Relaxed structures from a DFT study of these cases:
- a 2-atom In cluster on bare AlN(10-10)
- a single In adatom on bare AlN(10-10)
- a 3-atom In cluster on bare AlN(10-10)
- a 4-atom In cluster on bare AlN(10-10)

They can include metastable forms and reference structures, such as a clean host or a free molecule. Learned potentials proposed many of the starting structures, and made any amorphous part.

A slab (Al48In2N48), relaxed in r2SCAN+rVV10 with the first 48 atoms held:
98
Lattice="10.556 0 0 -4.6852 8.7729 0 0 0 27.4" pbc="T T F"
N 8.3 0.931 2
N 0.482 2.393 2
N 3.22 3.856 2
N 5.958 5.318 2
N -1.861 6.78 2
N 0.877 8.242 2
Al 1.306 0.851 2.201
Al 4.044 2.313 2.201
Al 6.782 3.775 2.201
Al -1.037 5.237 2.201
Al 1.701 6.699 2.201
Al 4.439 8.161 2.201
Al 6.656 0.716 2.763
N 3.024 0.928 2.84
Al -1.162 2.178 2.763
N 5.762 2.39 2.84
Al 1.576 3.64 2.763
N -2.057 3.853 2.84
Al 4.313 5.102 2.763
N 0.681 5.315 2.84
Al -3.505 6.564 2.763
N 3.419 6.777 2.84
Al -0.767 8.026 2.763
N -4.399 8.239 2.84
N 6.92 0.221 4.64
N -0.898 1.683 4.64
N 1.84 3.146 4.64
N 4.577 4.608 4.64
N -3.241 6.07 4.64
N -0.503 7.532 4.64
Al -0.01 0.019 4.68
Al 2.728 1.482 4.68
Al 5.466 2.944 4.68
Al -2.352 4.406 4.68
Al 0.386 5.868 4.68
Al 3.124 7.33 4.68
Al 5.277 0.003 5.512
N 1.644 0.218 5.535
Al 8.015 1.465 5.512
N 4.381 1.681 5.535
Al 0.197 2.927 5.512
N 7.119 3.143 5.535
Al 2.935 4.389 5.512
N -0.699 4.605 5.535
Al 5.672 5.852 5.512
N 2.039 6.067 5.535
Al -2.146 7.314 5.512
N 4.776 7.529 5.535
Al 1.365 0.728 7.347
N 8.28 0.947 7.33
Al 4.103 2.195 7.345
N 0.47 2.411 7.326
Al 6.85 3.659 7.345
N 3.21 3.876 7.318
N 5.957 5.338 7.314
Al 1.755 6.588 7.335
N -1.868 6.805 7.328
Al 4.498 8.051 7.338
N 0.865 8.258 7.32
Al -0.971 5.131 7.351
Al 6.615 0.746 8.198
N 3.001 0.956 8.215
Al 9.371 2.21 8.178
N 5.749 2.415 8.204
Al 1.562 3.672 8.176
N -2.059 3.88 8.221
Al 4.314 5.131 8.169
N 0.683 5.346 8.242
Al 7.033 6.592 8.193
N 3.403 6.792 8.206
Al -0.778 8.07 8.202
N 6.131 8.257 8.228
N 6.912 0.184 10.034
N 9.666 1.653 10.026
N 1.844 3.135 10.016
N 4.603 4.596 9.971
N -3.219 6.053 10.017
Al 3.153 7.306 10.012
N -0.485 7.525 10.021
Al 2.744 1.446 10.085
Al 5.474 2.906 10.071
Al -2.325 4.383 10.097
Al 0.394 5.852 10.103
Al 5.879 8.749 10.091
Al 7.933 1.585 10.639
Al 0.131 3.041 10.656
Al 2.929 4.454 10.667
Al -2.197 7.429 10.667
N 4.363 1.706 10.842
N 7.124 3.134 10.831
Al 5.679 5.863 10.811
Al 5.184 0.117 10.897
N 1.644 0.198 10.863
N -0.675 4.593 10.879
N 2.092 6.042 10.939
N 4.772 7.48 10.861
In 1.796 7.482 12.848
In 4.505 6.56 13.1

A slab (Al48In2N48), relaxed in PBEsol with the first 48 atoms held:
98
Lattice="10.556 0 0 -4.6852 8.7729 0 0 0 27.4" pbc="T T F"
N 8.3 0.931 2
N 0.482 2.393 2
N 3.22 3.856 2
N 5.958 5.318 2
N -1.861 6.78 2
N 0.877 8.242 2
Al 1.306 0.851 2.201
Al 4.044 2.313 2.201
Al 6.782 3.775 2.201
Al -1.037 5.237 2.201
Al 1.701 6.699 2.201
Al 4.439 8.161 2.201
Al 6.656 0.716 2.763
N 3.024 0.928 2.84
Al -1.162 2.178 2.763
N 5.762 2.39 2.84
Al 1.576 3.64 2.763
N -2.057 3.853 2.84
Al 4.313 5.102 2.763
N 0.681 5.315 2.84
Al -3.505 6.564 2.763
N 3.419 6.777 2.84
Al -0.767 8.026 2.763
N -4.399 8.239 2.84
N 6.92 0.221 4.64
N -0.898 1.683 4.64
N 1.84 3.146 4.64
N 4.577 4.608 4.64
N -3.241 6.07 4.64
N -0.503 7.532 4.64
Al -0.01 0.019 4.68
Al 2.728 1.482 4.68
Al 5.466 2.944 4.68
Al -2.352 4.406 4.68
Al 0.386 5.868 4.68
Al 3.124 7.33 4.68
Al 5.277 0.003 5.512
N 1.644 0.218 5.535
Al 8.015 1.465 5.512
N 4.381 1.681 5.535
Al 0.197 2.927 5.512
N 7.119 3.143 5.535
Al 2.935 4.389 5.512
N -0.699 4.605 5.535
Al 5.672 5.852 5.512
N 2.039 6.067 5.535
Al -2.146 7.314 5.512
N 4.776 7.529 5.535
N 8.287 0.949 7.33
N 0.471 2.414 7.322
N 3.221 3.877 7.318
Al -0.982 5.125 7.341
N 5.95 5.344 7.332
Al 1.76 6.587 7.345
N -1.874 6.796 7.324
N 0.856 8.258 7.334
Al 1.366 0.732 7.35
Al 4.114 2.195 7.351
Al 6.849 3.668 7.358
Al 4.497 8.037 7.354
Al 6.634 0.745 8.191
N 3.011 0.954 8.216
Al -1.175 2.208 8.188
N 5.76 2.42 8.235
Al 1.578 3.667 8.178
Al 4.297 5.129 8.206
N 0.665 5.33 8.222
Al -3.516 6.607 8.213
N 3.392 6.794 8.243
Al -0.807 8.055 8.209
N 6.133 8.268 8.227
N -2.054 3.886 8.258
N 6.929 0.188 10.041
N -0.892 1.673 10.031
N 1.869 3.134 9.979
N 4.598 4.59 10.033
Al 0.417 5.843 10.031
N -3.22 6.065 10.033
N -0.517 7.492 10.045
Al 2.74 1.441 10.085
Al 5.494 2.918 10.113
Al -2.344 4.388 10.119
Al 3.142 7.283 10.109
Al 5.877 8.755 10.1
Al 5.193 0.12 10.654
Al 7.948 1.581 10.671
Al 0.196 2.991 10.685
Al 5.621 5.969 10.683
Al 2.939 4.399 10.835
N 1.622 0.251 10.875
N 4.384 1.675 10.866
N 7.139 3.136 10.915
N 2.033 6.02 10.896
Al -2.239 7.43 10.915
N 4.775 7.514 10.896
N -0.647 4.579 10.969
In -0.945 6.019 12.864
In 1.741 5.063 13.131

A slab (Al48In2N48), relaxed in rev-vdW-DF2 with the first 48 atoms held:
98
Lattice="10.556 0 0 -4.6852 8.7729 0 0 0 27.4" pbc="T T F"
N 8.3 0.931 2
N 0.482 2.393 2
N 3.22 3.856 2
N 5.958 5.318 2
N -1.861 6.78 2
N 0.877 8.242 2
Al 1.306 0.851 2.201
Al 4.044 2.313 2.201
Al 6.782 3.775 2.201
Al -1.037 5.237 2.201
Al 1.701 6.699 2.201
Al 4.439 8.161 2.201
Al 6.656 0.716 2.763
N 3.024 0.928 2.84
Al -1.162 2.178 2.763
N 5.762 2.39 2.84
Al 1.576 3.64 2.763
N -2.057 3.853 2.84
Al 4.313 5.102 2.763
N 0.681 5.315 2.84
Al -3.505 6.564 2.763
N 3.419 6.777 2.84
Al -0.767 8.026 2.763
N -4.399 8.239 2.84
N 6.92 0.221 4.64
N -0.898 1.683 4.64
N 1.84 3.146 4.64
N 4.577 4.608 4.64
N -3.241 6.07 4.64
N -0.503 7.532 4.64
Al -0.01 0.019 4.68
Al 2.728 1.482 4.68
Al 5.466 2.944 4.68
Al -2.352 4.406 4.68
Al 0.386 5.868 4.68
Al 3.124 7.33 4.68
Al 5.277 0.003 5.512
N 1.644 0.218 5.535
Al 8.015 1.465 5.512
N 4.381 1.681 5.535
Al 0.197 2.927 5.512
N 7.119 3.143 5.535
Al 2.935 4.389 5.512
N -0.699 4.605 5.535
Al 5.672 5.852 5.512
N 2.039 6.067 5.535
Al -2.146 7.314 5.512
N 4.776 7.529 5.535
N 8.287 0.95 7.335
N 0.472 2.415 7.328
N 3.219 3.877 7.324
Al -0.982 5.124 7.348
N 5.949 5.345 7.339
N -1.874 6.797 7.33
N 0.856 8.259 7.34
Al 1.366 0.732 7.356
Al 4.112 2.195 7.358
Al 6.847 3.668 7.364
Al 1.761 6.587 7.352
Al 4.499 8.038 7.361
Al 6.635 0.746 8.202
N 3.011 0.953 8.231
Al -1.176 2.209 8.198
N 5.757 2.42 8.248
Al 1.576 3.668 8.192
Al 4.296 5.129 8.217
N 0.664 5.332 8.234
Al -3.515 6.605 8.226
Al -0.805 8.054 8.221
N 6.135 8.267 8.242
N -2.057 3.886 8.268
N 3.393 6.797 8.256
N 9.662 1.667 10.043
N 1.869 3.133 9.998
N 4.598 4.59 10.05
N 6.929 0.188 10.056
Al 2.739 1.442 10.103
Al 5.493 2.919 10.132
Al -2.337 4.385 10.139
Al 0.417 5.838 10.056
N -3.217 6.062 10.054
Al 3.142 7.281 10.131
N -0.512 7.492 10.064
Al 5.877 8.754 10.12
Al 5.197 0.116 10.689
Al 7.952 1.573 10.709
Al 0.199 2.978 10.718
Al 5.625 5.962 10.718
N 1.623 0.249 10.898
N 4.385 1.672 10.888
N 7.14 3.133 10.934
Al 2.938 4.398 10.861
N 2.032 6.022 10.922
Al -2.234 7.426 10.94
N 4.778 7.51 10.921
N -0.643 4.572 10.991
In -0.959 6.016 12.942
In 1.774 5.039 13.208

A slab (Al48In2N48), relaxed in PBEsol with the first 48 atoms held:
98
Lattice="10.556 0 0 -4.6852 8.7729 0 0 0 27.4" pbc="T T F"
N 8.3 0.931 2
N 0.482 2.393 2
N 3.22 3.856 2
N 5.958 5.318 2
N -1.861 6.78 2
N 0.877 8.242 2
Al 1.306 0.851 2.201
Al 4.044 2.313 2.201
Al 6.782 3.775 2.201
Al -1.037 5.237 2.201
Al 1.701 6.699 2.201
Al 4.439 8.161 2.201
Al 6.656 0.716 2.763
N 3.024 0.928 2.84
Al -1.162 2.178 2.763
N 5.762 2.39 2.84
Al 1.576 3.64 2.763
N -2.057 3.853 2.84
Al 4.313 5.102 2.763
N 0.681 5.315 2.84
Al -3.505 6.564 2.763
N 3.419 6.777 2.84
Al -0.767 8.026 2.763
N -4.399 8.239 2.84
N 6.92 0.221 4.64
N -0.898 1.683 4.64
N 1.84 3.146 4.64
N 4.577 4.608 4.64
N -3.241 6.07 4.64
N -0.503 7.532 4.64
Al -0.01 0.019 4.68
Al 2.728 1.482 4.68
Al 5.466 2.944 4.68
Al -2.352 4.406 4.68
Al 0.386 5.868 4.68
Al 3.124 7.33 4.68
Al 5.277 0.003 5.512
N 1.644 0.218 5.535
Al 8.015 1.465 5.512
N 4.381 1.681 5.535
Al 0.197 2.927 5.512
N 7.119 3.143 5.535
Al 2.935 4.389 5.512
N -0.699 4.605 5.535
Al 5.672 5.852 5.512
N 2.039 6.067 5.535
Al -2.146 7.314 5.512
N 4.776 7.529 5.535
N 8.284 0.946 7.329
N 0.473 2.411 7.325
Al 6.84 3.664 7.347
N 3.216 3.877 7.329
Al -0.978 5.127 7.34
N 5.955 5.348 7.332
Al 1.761 6.589 7.347
N -1.871 6.799 7.32
N 0.854 8.261 7.332
Al 1.37 0.73 7.353
Al 4.11 2.193 7.356
Al 4.501 8.04 7.356
Al 6.63 0.744 8.192
N 3.008 0.962 8.231
Al 9.38 2.199 8.183
N 5.754 2.421 8.242
Al 1.566 3.663 8.183
N -2.062 3.871 8.221
Al 4.304 5.139 8.192
N 0.669 5.33 8.22
Al -3.507 6.616 8.216
N 3.398 6.801 8.242
Al -0.809 8.057 8.216
N -4.418 8.271 8.231
N 6.925 0.196 10.041
N 9.669 1.65 10.025
N 1.862 3.118 10.025
Al 8.191 4.384 10.048
N 4.595 4.589 10.041
Al 0.411 5.866 10.048
N -3.216 6.068 10.028
N -0.515 7.51 10.027
Al 2.747 1.416 10.115
Al 5.486 2.909 10.122
Al 3.141 7.295 10.122
Al -4.651 8.74 10.115
Al 5.195 0.109 10.676
Al 7.952 1.581 10.666
Al 0.166 2.985 10.69
Al 2.873 4.507 10.666
Al 5.63 5.979 10.676
N -0.678 4.566 10.845
N 1.648 0.209 10.909
N 4.39 1.671 10.9
N 7.143 3.144 10.907
N 2.024 6.048 10.907
N 4.78 7.517 10.9
Al -2.18 7.379 10.993
In -1.155 5.473 12.882
In -0.118 3.605 15.111

A slab (Al48In3N48, net moment 1 μB), relaxed in r2SCAN+rVV10 with the first 48 atoms held:
99
Lattice="10.556 0 0 -4.6852 8.7729 0 0 0 27.4" pbc="T T F"
N 8.3 0.931 2
N 0.482 2.393 2
N 3.22 3.856 2
N 5.958 5.318 2
N -1.861 6.78 2
N 0.877 8.242 2
Al 1.306 0.851 2.201
Al 4.044 2.313 2.201
Al 6.782 3.775 2.201
Al -1.037 5.237 2.201
Al 1.701 6.699 2.201
Al 4.439 8.161 2.201
Al 6.656 0.716 2.763
N 3.024 0.928 2.84
Al -1.162 2.178 2.763
N 5.762 2.39 2.84
Al 1.576 3.64 2.763
N -2.057 3.853 2.84
Al 4.313 5.102 2.763
N 0.681 5.315 2.84
Al -3.505 6.564 2.763
N 3.419 6.777 2.84
Al -0.767 8.026 2.763
N -4.399 8.239 2.84
N 6.92 0.221 4.64
N -0.898 1.683 4.64
N 1.84 3.146 4.64
N 4.577 4.608 4.64
N -3.241 6.07 4.64
N -0.503 7.532 4.64
Al -0.01 0.019 4.68
Al 2.728 1.482 4.68
Al 5.466 2.944 4.68
Al -2.352 4.406 4.68
Al 0.386 5.868 4.68
Al 3.124 7.33 4.68
Al 5.277 0.003 5.512
N 1.644 0.218 5.535
Al 8.015 1.465 5.512
N 4.381 1.681 5.535
Al 0.197 2.927 5.512
N 7.119 3.143 5.535
Al 2.935 4.389 5.512
N -0.699 4.605 5.535
Al 5.672 5.852 5.512
N 2.039 6.067 5.535
Al -2.146 7.314 5.512
N 4.776 7.529 5.535
Al 1.357 0.733 7.33
N 8.281 0.951 7.34
Al 4.116 2.204 7.331
N 0.465 2.41 7.318
N 3.22 3.878 7.314
Al -0.988 5.123 7.335
N 5.948 5.342 7.337
Al 1.767 6.593 7.335
N -1.878 6.795 7.312
N 0.87 8.262 7.316
Al 6.844 3.661 7.364
Al 4.503 8.046 7.357
Al 6.622 0.738 8.212
N 3.015 0.946 8.164
Al -1.181 2.212 8.192
N 5.742 2.411 8.242
Al 1.565 3.679 8.154
N -2.062 3.884 8.25
Al 4.294 5.13 8.203
N 0.667 5.334 8.183
Al -3.51 6.603 8.209
N 3.402 6.801 8.231
Al -0.786 8.05 8.173
N -4.407 8.273 8.24
N 1.861 3.119 9.947
Al 2.744 1.446 9.956
N -0.883 1.671 10.045
N 4.59 4.576 10.038
Al 0.398 5.853 9.994
N -3.223 6.068 10.042
N -0.508 7.504 9.955
N 6.903 0.196 10.059
Al 5.482 2.899 10.119
Al -2.335 4.391 10.134
Al 3.144 7.305 10.093
Al -4.665 8.764 10.116
Al 7.948 1.572 10.681
Al 0.179 3.036 10.664
Al 5.617 5.96 10.68
Al 5.198 0.023 10.833
Al 2.906 4.409 10.789
N 2.037 6.019 10.813
N 1.686 0.257 10.875
N 4.339 1.639 10.873
N 7.131 3.123 10.884
N -0.639 4.609 10.903
Al -2.176 7.401 10.856
N 4.788 7.511 10.873
In 3.013 1.127 12.919
In 1.699 5.241 13.067
In -0.748 6.645 13.064

A slab (Al48In3N48, net moment 1 μB), relaxed in r2SCAN+rVV10 with the first 48 atoms held:
99
Lattice="10.556 0 0 -4.6852 8.7729 0 0 0 27.4" pbc="T T F"
N 8.3 0.931 2
N 0.482 2.393 2
N 3.22 3.856 2
N 5.958 5.318 2
N -1.861 6.78 2
N 0.877 8.242 2
Al 1.306 0.851 2.201
Al 4.044 2.313 2.201
Al 6.782 3.775 2.201
Al -1.037 5.237 2.201
Al 1.701 6.699 2.201
Al 4.439 8.161 2.201
Al 6.656 0.716 2.763
N 3.024 0.928 2.84
Al -1.162 2.178 2.763
N 5.762 2.39 2.84
Al 1.576 3.64 2.763
N -2.057 3.853 2.84
Al 4.313 5.102 2.763
N 0.681 5.315 2.84
Al -3.505 6.564 2.763
N 3.419 6.777 2.84
Al -0.767 8.026 2.763
N -4.399 8.239 2.84
N 6.92 0.221 4.64
N -0.898 1.683 4.64
N 1.84 3.146 4.64
N 4.577 4.608 4.64
N -3.241 6.07 4.64
N -0.503 7.532 4.64
Al -0.01 0.019 4.68
Al 2.728 1.482 4.68
Al 5.466 2.944 4.68
Al -2.352 4.406 4.68
Al 0.386 5.868 4.68
Al 3.124 7.33 4.68
Al 5.277 0.003 5.512
N 1.644 0.218 5.535
Al 8.015 1.465 5.512
N 4.381 1.681 5.535
Al 0.197 2.927 5.512
N 7.119 3.143 5.535
Al 2.935 4.389 5.512
N -0.699 4.605 5.535
Al 5.672 5.852 5.512
N 2.039 6.067 5.535
Al -2.146 7.314 5.512
N 4.776 7.529 5.535
Al 1.374 0.725 7.348
N 8.279 0.945 7.321
Al 4.113 2.199 7.348
N 0.474 2.409 7.322
Al 6.838 3.668 7.334
N 3.221 3.88 7.32
Al -0.982 5.132 7.332
N 5.956 5.346 7.322
Al 1.759 6.592 7.333
N -1.873 6.803 7.336
Al 4.496 8.042 7.347
N 0.854 8.258 7.322
Al 6.618 0.742 8.191
N 3.013 0.96 8.214
Al 9.378 2.191 8.165
N 5.763 2.428 8.224
Al 1.576 3.66 8.166
N -2.063 3.867 8.212
Al 4.312 5.147 8.192
N 0.672 5.326 8.208
Al 7.027 6.605 8.222
N 3.39 6.797 8.218
Al -0.788 8.069 8.223
N 6.135 8.266 8.213
N 6.908 0.207 10
N 9.664 1.652 10.007
N 1.865 3.12 10.007
Al -2.34 4.383 10.019
N 4.595 4.606 10.002
Al 0.397 5.844 10.014
N 7.317 6.043 10.043
N -0.484 7.513 10.043
Al 2.769 1.424 10.091
Al 5.464 2.917 10.077
Al 3.145 7.319 10.069
Al 5.886 8.73 10.089
Al 0.173 2.976 10.644
Al 7.964 1.528 10.665
Al 2.912 4.464 10.671
N 1.655 0.197 10.842
N -0.668 4.547 10.835
Al -2.19 7.395 10.819
Al 5.238 0.114 10.895
N 4.391 1.695 10.861
N 7.155 3.12 10.904
N 2.039 6.024 10.886
Al 5.596 5.951 10.888
N 4.755 7.534 10.856
In 6.856 4.451 12.846
In 1.134 6.993 12.844
In -0.92 5.031 13.138

A slab (Al48In3N48, net moment 1 μB), relaxed in r2SCAN+rVV10 with the first 48 atoms held:
99
Lattice="10.556 0 0 -4.6852 8.7729 0 0 0 27.4" pbc="T T F"
N 8.3 0.931 2
N 0.482 2.393 2
N 3.22 3.856 2
N 5.958 5.318 2
N -1.861 6.78 2
N 0.877 8.242 2
Al 1.306 0.851 2.201
Al 4.044 2.313 2.201
Al 6.782 3.775 2.201
Al -1.037 5.237 2.201
Al 1.701 6.699 2.201
Al 4.439 8.161 2.201
Al 6.656 0.716 2.763
N 3.024 0.928 2.84
Al -1.162 2.178 2.763
N 5.762 2.39 2.84
Al 1.576 3.64 2.763
N -2.057 3.853 2.84
Al 4.313 5.102 2.763
N 0.681 5.315 2.84
Al -3.505 6.564 2.763
N 3.419 6.777 2.84
Al -0.767 8.026 2.763
N -4.399 8.239 2.84
N 6.92 0.221 4.64
N -0.898 1.683 4.64
N 1.84 3.146 4.64
N 4.577 4.608 4.64
N -3.241 6.07 4.64
N -0.503 7.532 4.64
Al -0.01 0.019 4.68
Al 2.728 1.482 4.68
Al 5.466 2.944 4.68
Al -2.352 4.406 4.68
Al 0.386 5.868 4.68
Al 3.124 7.33 4.68
Al 5.277 0.003 5.512
N 1.644 0.218 5.535
Al 8.015 1.465 5.512
N 4.381 1.681 5.535
Al 0.197 2.927 5.512
N 7.119 3.143 5.535
Al 2.935 4.389 5.512
N -0.699 4.605 5.535
Al 5.672 5.852 5.512
N 2.039 6.067 5.535
Al -2.146 7.314 5.512
N 4.776 7.529 5.535
N 8.288 0.952 7.327
Al 4.099 2.202 7.334
N 0.477 2.416 7.332
Al 6.847 3.663 7.343
N 3.209 3.875 7.313
Al -0.979 5.125 7.349
N 5.951 5.337 7.317
Al 1.756 6.585 7.33
N -1.875 6.805 7.335
Al 4.506 8.052 7.34
N 0.862 8.256 7.315
Al 1.367 0.732 7.353
Al 6.624 0.739 8.184
N 3.016 0.96 8.228
Al -1.178 2.212 8.186
N 5.744 2.406 8.2
Al 1.574 3.679 8.196
N -2.07 3.878 8.232
Al 4.298 5.131 8.179
N 0.674 5.343 8.222
Al 7.024 6.589 8.205
N 3.403 6.797 8.188
Al -0.776 8.065 8.2
N 6.139 8.262 8.237
N 6.916 0.195 10.002
N -0.882 1.659 10.038
Al 5.49 2.922 10.023
N 1.867 3.138 10.031
N 4.586 4.584 9.961
N 7.316 6.048 10.046
Al 3.156 7.307 9.998
N -0.49 7.53 10.019
Al 2.738 1.446 10.074
Al -2.337 4.378 10.115
Al 0.387 5.846 10.063
Al 5.876 8.744 10.117
Al 7.943 1.567 10.646
Al 0.15 3.045 10.667
Al -2.2 7.424 10.672
Al 2.935 4.458 10.829
Al 5.625 5.884 10.812
Al 5.255 0.04 10.912
N 1.659 0.204 10.877
N 4.4 1.677 10.898
N 7.111 3.112 10.854
N -0.677 4.594 10.868
N 2.059 6.07 10.859
N 4.754 7.485 10.864
In 1.814 7.226 12.862
In 4.213 2.552 12.995
In 4.331 5.872 13.277

A slab (Al48In3N48, net moment 1 μB), relaxed in r2SCAN+rVV10 with the first 48 atoms held:
99
Lattice="10.556 0 0 -4.6852 8.7729 0 0 0 27.4" pbc="T T F"
N 8.3 0.931 2
N 0.482 2.393 2
N 3.22 3.856 2
N 5.958 5.318 2
N -1.861 6.78 2
N 0.877 8.242 2
Al 1.306 0.851 2.201
Al 4.044 2.313 2.201
Al 6.782 3.775 2.201
Al -1.037 5.237 2.201
Al 1.701 6.699 2.201
Al 4.439 8.161 2.201
Al 6.656 0.716 2.763
N 3.024 0.928 2.84
Al -1.162 2.178 2.763
N 5.762 2.39 2.84
Al 1.576 3.64 2.763
N -2.057 3.853 2.84
Al 4.313 5.102 2.763
N 0.681 5.315 2.84
Al -3.505 6.564 2.763
N 3.419 6.777 2.84
Al -0.767 8.026 2.763
N -4.399 8.239 2.84
N 6.92 0.221 4.64
N -0.898 1.683 4.64
N 1.84 3.146 4.64
N 4.577 4.608 4.64
N -3.241 6.07 4.64
N -0.503 7.532 4.64
Al -0.01 0.019 4.68
Al 2.728 1.482 4.68
Al 5.466 2.944 4.68
Al -2.352 4.406 4.68
Al 0.386 5.868 4.68
Al 3.124 7.33 4.68
Al 5.277 0.003 5.512
N 1.644 0.218 5.535
Al 8.015 1.465 5.512
N 4.381 1.681 5.535
Al 0.197 2.927 5.512
N 7.119 3.143 5.535
Al 2.935 4.389 5.512
N -0.699 4.605 5.535
Al 5.672 5.852 5.512
N 2.039 6.067 5.535
Al -2.146 7.314 5.512
N 4.776 7.529 5.535
Al 1.372 0.733 7.346
N 8.29 0.951 7.321
Al 4.107 2.206 7.346
N 0.479 2.413 7.319
Al 6.837 3.664 7.334
N 3.214 3.883 7.326
Al -0.979 5.128 7.336
N 5.947 5.335 7.319
Al 1.764 6.58 7.345
N -1.882 6.796 7.329
Al 4.498 8.043 7.346
N 0.864 8.258 7.328
Al 6.643 0.744 8.179
N 3.019 0.957 8.219
Al -1.165 2.202 8.176
N 5.762 2.416 8.226
Al 1.562 3.669 8.186
N 8.489 3.868 8.209
Al 4.305 5.15 8.205
N 0.658 5.334 8.221
Al 7.009 6.596 8.204
N 3.397 6.806 8.218
Al -0.793 8.059 8.179
N -4.415 8.267 8.209
N 6.929 0.201 10.024
N -0.882 1.664 9.995
N 1.862 3.128 10.013
Al -2.339 4.389 10.011
N 4.595 4.601 10.013
N 7.314 6.041 10.028
N -0.498 7.501 10.03
Al 2.755 1.456 10.093
Al 5.463 2.928 10.071
Al 0.42 5.84 10.067
Al 3.154 7.287 10.098
Al 5.867 8.739 10.083
Al 5.213 0.115 10.661
Al 7.994 1.534 10.683
Al 2.891 4.501 10.672
Al -2.233 7.435 10.655
N 1.646 0.216 10.838
Al 0.199 2.939 10.776
N -0.688 4.561 10.844
N 4.406 1.669 10.869
N 7.153 3.118 10.885
Al 5.607 5.932 10.946
N 2.04 6.041 10.866
N 4.774 7.527 10.856
In 6.757 4.3 12.883
In -0.714 4.203 13.093
In 8.29 3.367 15.414

A slab (Al48In3N48, net moment 1 μB), relaxed in PBEsol with the first 48 atoms held:
99
Lattice="10.556 0 0 -4.6852 8.7729 0 0 0 27.4" pbc="T T F"
N 8.3 0.931 2
N 0.482 2.393 2
N 3.22 3.856 2
N 5.958 5.318 2
N -1.861 6.78 2
N 0.877 8.242 2
Al 1.306 0.851 2.201
Al 4.044 2.313 2.201
Al 6.782 3.775 2.201
Al -1.037 5.237 2.201
Al 1.701 6.699 2.201
Al 4.439 8.161 2.201
Al 6.656 0.716 2.763
N 3.024 0.928 2.84
Al -1.162 2.178 2.763
N 5.762 2.39 2.84
Al 1.576 3.64 2.763
N -2.057 3.853 2.84
Al 4.313 5.102 2.763
N 0.681 5.315 2.84
Al -3.505 6.564 2.763
N 3.419 6.777 2.84
Al -0.767 8.026 2.763
N -4.399 8.239 2.84
N 6.92 0.221 4.64
N -0.898 1.683 4.64
N 1.84 3.146 4.64
N 4.577 4.608 4.64
N -3.241 6.07 4.64
N -0.503 7.532 4.64
Al -0.01 0.019 4.68
Al 2.728 1.482 4.68
Al 5.466 2.944 4.68
Al -2.352 4.406 4.68
Al 0.386 5.868 4.68
Al 3.124 7.33 4.68
Al 5.277 0.003 5.512
N 1.644 0.218 5.535
Al 8.015 1.465 5.512
N 4.381 1.681 5.535
Al 0.197 2.927 5.512
N 7.119 3.143 5.535
Al 2.935 4.389 5.512
N -0.699 4.605 5.535
Al 5.672 5.852 5.512
N 2.039 6.067 5.535
Al -2.146 7.314 5.512
N 4.776 7.529 5.535
N 8.288 0.953 7.33
Al 4.098 2.201 7.339
N 0.477 2.417 7.338
Al 6.848 3.663 7.347
N 3.208 3.875 7.316
N 5.952 5.338 7.32
Al 1.755 6.584 7.336
N -1.875 6.806 7.341
Al 4.507 8.051 7.345
N 0.861 8.257 7.319
Al 1.369 0.73 7.361
Al -0.979 5.124 7.357
Al 6.626 0.736 8.191
N 3.016 0.963 8.245
Al -1.177 2.21 8.198
N 5.745 2.406 8.208
Al 1.575 3.678 8.21
N -2.072 3.879 8.249
Al 4.299 5.131 8.184
N 0.673 5.344 8.238
Al 7.025 6.588 8.219
N 3.403 6.798 8.199
Al -0.775 8.065 8.214
N 6.137 8.264 8.253
N 6.916 0.194 10.009
Al 5.493 2.92 10.029
N 4.588 4.583 9.967
Al 3.158 7.305 10.013
N -0.486 7.532 10.04
Al 2.74 1.446 10.098
N -0.882 1.658 10.051
N 1.871 3.141 10.051
Al -2.338 4.377 10.134
Al 0.386 5.843 10.083
N 7.314 6.047 10.061
Al 5.877 8.742 10.135
Al 7.94 1.567 10.662
Al 0.148 3.049 10.682
Al -2.202 7.427 10.689
Al 5.621 5.882 10.838
Al 5.263 0.042 10.934
N 1.656 0.211 10.913
N 4.404 1.683 10.921
N 7.103 3.117 10.896
Al 2.944 4.458 10.851
N -0.682 4.599 10.906
N 2.057 6.072 10.886
N 4.751 7.491 10.899
In 1.844 7.232 12.883
In 4.38 2.593 13.013
In 4.321 5.826 13.296
